Relaxed structures: Rb2ReBr6

Films of Rb2ReBr6 were cut with (110) or (111) faces. Each has the bulk's composition, and bare surfaces. Indices refer to the conventional cell of the ordered crystal (Fm-3m). The in-plane lattice was held at the bulk's, and all atoms relaxed.

Rb2ReBr6 (Fm-3m), spin-polarized, not the ground state, relaxed in HSE06:
{"group": "Fm-3m", "cell": {"a": 10.737}, "sites": [["Br", "24e", 0, 0, 0.2343], ["Rb", "8c", 0.25, 0.25, 0.25], ["Re", "4a", 0, 0, 0]]}

The (110) surface of Rb2ReBr6 (Fm-3m), 11.1 Å film, spin-polarized, not the ground state, relaxed in HSE06:
27
Lattice="7.5966 0 0 0 10.7433 0 0 0 23.9233" pbc="T T F"
Br 1.994 5.372 6.455
Br 5.603 5.372 6.455
Br 3.798 2.854 8.217
Re 3.798 5.372 8.172
Br 3.798 7.89 8.217
Rb 0 2.979 8.377
Rb 0 7.764 8.377
Br 2.039 5.372 10.012
Br 5.558 5.372 10.012
Br 1.766 0 10.169
Br 5.831 0 10.169
Re 0 0 11.962
Br 0 2.517 11.962
Rb 3.798 2.705 11.962
Rb 3.798 8.038 11.962
Br 0 8.227 11.962
Br 1.766 0 13.754
Br 5.831 0 13.754
Br 2.039 5.372 13.911
Br 5.558 5.372 13.911
Rb 0 2.979 15.547
Rb 0 7.764 15.547
Br 3.798 2.854 15.707
Br 3.798 7.89 15.707
Re 3.798 5.372 15.751
Br 1.994 5.372 17.469
Br 5.603 5.372 17.469

The (110) surface of Rb2ReBr6 (Fm-3m), 11.1 Å film, spin-polarized, not the ground state, relaxed in PBEsol:
27
Lattice="7.3837 0 0 0 10.4421 0 0 0 23.9233" pbc="T T F"
Br 1.898 5.221 6.55
Br 5.486 5.221 6.55
Br 3.692 2.717 8.306
Re 3.692 5.221 8.259
Br 3.692 7.725 8.306
Rb 0 2.872 8.457
Rb 0 7.57 8.457
Br 1.948 5.221 10.094
Br 5.436 5.221 10.094
Br 1.756 0 10.177
Br 5.628 0 10.177
Re 0 0 11.962
Br 0 2.503 11.962
Rb 3.692 2.627 11.962
Rb 3.692 7.815 11.962
Br 0 7.939 11.962
Br 1.756 0 13.746
Br 5.628 0 13.746
Br 1.948 5.221 13.829
Br 5.436 5.221 13.829
Rb 0 2.872 15.466
Rb 0 7.57 15.466
Br 3.692 2.717 15.618
Br 3.692 7.725 15.618
Re 3.692 5.221 15.664
Br 1.898 5.221 17.373
Br 5.486 5.221 17.373

The (110) surface of Rb2ReBr6 (Fm-3m), 11.1 Å film, spin-polarized, not the ground state, relaxed in r2SCAN:
27
Lattice="7.491 0 0 0 10.5938 0 0 0 23.9233" pbc="T T F"
Br 1.937 5.297 6.478
Br 5.554 5.297 6.478
Br 3.745 2.77 8.249
Re 3.745 5.297 8.2
Br 3.745 7.824 8.249
Rb 0 2.904 8.403
Rb 0 7.69 8.403
Br 1.983 5.297 10.05
Br 5.508 5.297 10.05
Br 1.773 0 10.163
Br 5.718 0 10.163
Re 0 0 11.962
Br 0 2.524 11.962
Rb 3.745 2.67 11.962
Rb 3.745 7.924 11.962
Br 0 8.07 11.962
Br 1.773 0 13.76
Br 5.718 0 13.76
Br 1.983 5.297 13.873
Br 5.508 5.297 13.873
Rb 0 2.904 15.52
Rb 0 7.69 15.52
Br 3.745 2.77 15.675
Re 3.745 5.297 15.723
Br 3.745 7.824 15.675
Br 1.937 5.297 17.446
Br 5.554 5.297 17.446

The (111) surface of Rb2ReBr6 (Fm-3m), 12.1 Å film, spin-polarized, not the ground state, relaxed in HSE06:
18
Lattice="7.5966 0 0 -3.7983 6.5789 0 0 0 22.0432" pbc="T T F"
Br -1.786 3.355 6.464
Br 1.786 3.355 6.464
Br 0 6.448 6.464
Rb 0 0 6.697
Re 0 4.386 7.89
Rb 3.798 2.193 9.444
Br 0 2.343 9.379
Br -1.769 5.407 9.379
Br 1.769 5.407 9.379
Rb 0 4.386 12.6
Br 2.029 1.172 12.664
Br 5.567 1.172 12.664
Br 3.798 4.236 12.664
Re 3.798 2.193 14.153
Rb 0 0 15.347
Br 3.798 0.13 15.579
Br 2.012 3.224 15.579
Br 5.584 3.224 15.579

The (111) surface of Rb2ReBr6 (Fm-3m), 12.1 Å film, spin-polarized, not the ground state, relaxed in PBEsol:
18
Lattice="7.3837 0 0 -3.6918 6.3945 0 0 0 22.0432" pbc="T T F"
Br -1.777 3.237 6.554
Br 1.777 3.237 6.554
Br 0 6.315 6.554
Rb 0 0 6.785
Re 0 4.263 7.974
Rb 3.692 2.131 9.49
Br 0 2.234 9.458
Br -1.758 5.278 9.458
Br 1.758 5.278 9.458
Br 1.934 1.117 12.586
Br 5.449 1.117 12.586
Br 3.692 4.161 12.586
Rb 0 4.263 12.553
Re 3.692 2.131 14.069
Rb 0 0 15.259
Br 3.692 0.08 15.489
Br 1.915 3.157 15.489
Br 5.469 3.157 15.489

The (111) surface of Rb2ReBr6 (Fm-3m), 12.1 Å film, spin-polarized, not the ground state, relaxed in r2SCAN:
18
Lattice="7.491 0 0 -3.7455 6.4874 0 0 0 22.0432" pbc="T T F"
Br -1.793 3.29 6.501
Br 1.793 3.29 6.501
Br 0 6.395 6.501
Rb 0 0 6.717
Re 0 4.325 7.931
Br 0 2.277 9.426
Br -1.774 5.349 9.426
Br 1.774 5.349 9.426
Rb 3.745 2.162 9.476
Br 1.972 1.138 12.618
Br 5.519 1.138 12.618
Br 3.745 4.211 12.618
Rb 0 4.325 12.567
Re 3.745 2.162 14.112
Rb 0 0 15.326
Br 3.745 0.093 15.543
Br 1.953 3.197 15.543
Br 5.538 3.197 15.543
